Relaxed crystal structures

BaReF6 (R-3m), relaxed in r2SCAN:
{"group": "R-3m", "cell": {"a": 7.481, "c": 7.385}, "sites": [["Ba", "3a", 0, 0, 0], ["Re", "3b", 0, 0, 0.5], ["F", "18h", 0.1177, 0.8823, 0.6666]]}

BaSnF6 (R-3), relaxed in r2SCAN:
{"group": "R-3", "cell": {"a": 7.405, "c": 7.385}, "sites": [["Ba", "3a", 0, 0, 0], ["Sn", "3b", 0, 0, 0.5], ["F", "18f", 0.1677, 0.9331, 0.6655]]}

RbSbF6 (R-3), relaxed in r2SCAN:
{"group": "R-3", "cell": {"a": 7.616, "c": 7.697}, "sites": [["Rb", "3a", 0, 0, 0], ["Sb", "3b", 0, 0, 0.5], ["F", "18f", 0.1644, 0.9405, 0.6455]]}

LaPrF6 (P321), relaxed in r2SCAN:
{"group": "P321", "cell": {"a": 7.133, "c": 7.318}, "sites": [["La", "3e", 0.659, 0, 0], ["Pr", "3f", 0.3444, 0, 0.5], ["F", "6g", 0.3633, 0.0543, 0.8294], ["F", "6g", 0.6253, 0.9385, 0.6664], ["F", "2d", "1/3", "2/3", 0.9353], ["F", "2d", "1/3", "2/3", 0.4273], ["F", "1a", 0, 0, 0], ["F", "1b", 0, 0, 0.5]]}

PrNdF6 (P321), relaxed in r2SCAN:
{"group": "P321", "cell": {"a": 7.049, "c": 7.251}, "sites": [["Nd", "3e", 0.6554, 0, 0], ["Pr", "3f", 0.3426, 0, 0.5], ["F", "6g", 0.3735, 0.0622, 0.833], ["F", "6g", 0.6328, 0.9427, 0.6702], ["F", "2d", "1/3", "2/3", 0.9282], ["F", "2d", "1/3", "2/3", 0.4326], ["F", "1a", 0, 0, 0], ["F", "1b", 0, 0, 0.5]]}

DyYF6 (P321), relaxed in r2SCAN:
{"group": "P321", "cell": {"a": 6.749, "c": 6.943}, "sites": [["Dy", "3e", 0.6536, 0, 0], ["Y", "3f", 0.3452, 0, 0.5], ["F", "6g", 0.376, 0.0682, 0.8297], ["F", "6g", 0.6275, 0.9335, 0.6717], ["F", "2d", "1/3", "2/3", 0.9305], ["F", "2d", "1/3", "2/3", 0.4333], ["F", "1a", 0, 0, 0], ["F", "1b", 0, 0, 0.5]]}

PmSmF6 (P321), relaxed in r2SCAN:
{"group": "P321", "cell": {"a": 6.931, "c": 7.134}, "sites": [["Sm", "3e", 0.6547, 0, 0], ["Pm", "3f", 0.3434, 0, 0.5], ["F", "6g", 0.3746, 0.0645, 0.8319], ["F", "6g", 0.6309, 0.9396, 0.6707], ["F", "2d", "1/3", "2/3", 0.9287], ["F", "2d", "1/3", "2/3", 0.4327], ["F", "1a", 0, 0, 0], ["F", "1b", 0, 0, 0.5]]}

BaHfF6 (R-3), relaxed in r2SCAN:
{"group": "R-3", "cell": {"a": 7.419, "c": 7.467}, "sites": [["Ba", "3a", 0, 0, 0], ["Hf", "3b", 0, 0, 0.5], ["F", "18f", 0.1708, 0.9341, 0.6668]]}

NdPmF6 (P321), relaxed in r2SCAN:
{"group": "P321", "cell": {"a": 6.986, "c": 7.189}, "sites": [["Pm", "3e", 0.655, 0, 0], ["Nd", "3f", 0.3431, 0, 0.5], ["F", "6g", 0.374, 0.0634, 0.8324], ["F", "6g", 0.6317, 0.941, 0.6704], ["F", "2d", "1/3", "2/3", 0.9284], ["F", "2d", "1/3", "2/3", 0.4326], ["F", "1a", 0, 0, 0], ["F", "1b", 0, 0, 0.5]]}

CePrF6 (P321), relaxed in r2SCAN:
{"group": "P321", "cell": {"a": 7.104, "c": 7.278}, "sites": [["Ce", "3e", 0.6586, 0, 0], ["Pr", "3f", 0.3439, 0, 0.5], ["F", "6g", 0.3654, 0.0575, 0.8306], ["F", "6g", 0.6266, 0.9393, 0.6684], ["F", "2d", "1/3", "2/3", 0.9342], ["F", "2d", "1/3", "2/3", 0.4288], ["F", "1a", 0, 0, 0], ["F", "1b", 0, 0, 0.5]]}

TbYF6 (P321), relaxed in r2SCAN:
{"group": "P321", "cell": {"a": 6.769, "c": 6.963}, "sites": [["Y", "3e", 0.654, 0, 0], ["Tb", "3f", 0.3454, 0, 0.5], ["F", "6g", 0.3747, 0.0677, 0.8296], ["F", "6g", 0.6267, 0.934, 0.6712], ["F", "2d", "1/3", "2/3", 0.9312], ["F", "2d", "1/3", "2/3", 0.4324], ["F", "1a", 0, 0, 0], ["F", "1b", 0, 0, 0.5]]}

DyYF6 (P321), relaxed in HSE06:
{"group": "P321", "cell": {"a": 6.777, "c": 6.95}, "sites": [["Dy", "3e", 0.6533, 0, 0], ["Y", "3f", 0.3456, 0, 0.5], ["F", "6g", 0.3766, 0.0697, 0.8287], ["F", "6g", 0.6265, 0.9315, 0.672], ["F", "2d", "1/3", "2/3", 0.9329], ["F", "2d", "1/3", "2/3", 0.4354], ["F", "1a", 0, 0, 0], ["F", "1b", 0, 0, 0.5]]}

PrNdF6 (Pmc21), relaxed in r2SCAN:
{"group": "Pmc2_1", "cell": {"a": 7.183, "b": 4.435, "c": 6.83}, "sites": [["Nd", "2a", 0, 0.8151, 0.366], ["Pr", "2b", 0.5, 0.6878, 0.6333], ["F", "2a", 0, 0.3216, 0.5166], ["F", "2b", 0.5, 0.1819, 0.4822], ["F", "4c", 0.8183, 0.1477, 0.1638], ["F", "4c", 0.6849, 0.3485, 0.8339]]}

PrNdF6 (C2), relaxed in r2SCAN:
{"group": "C2", "cell": {"a": 12.207, "b": 7.048, "c": 7.252, "beta": 90.01}, "sites": [["Pr", "2a", 0, 0.6564, 0], ["Nd", "4c", 0.3281, 0.6722, -0.0002], ["Nd", "2b", 0, 0.3434, 0.5], ["Pr", "4c", 0.1716, 0.8287, 0.4998], ["F", "4c", 0.0306, 0.3401, 0.8308], ["F", "4c", 0.1566, 0.7832, 0.8315], ["F", "4c", 0.8151, 0.8749, 0.8334], ["F", "4c", 0.971, 0.6592, 0.668], ["F", "4c", 0.8459, 0.2132, 0.6688], ["F", "4c", 0.1852, 0.1259, 0.6707], ["F", "4c", 0.3323, -0.0012, 0.9298], ["F", "4c", 0.3344, -0.0012, 0.4312], ["F", "2a", 0, 0.0023, 0], ["F", "2b", 0, 0.0024, 0.5]]}
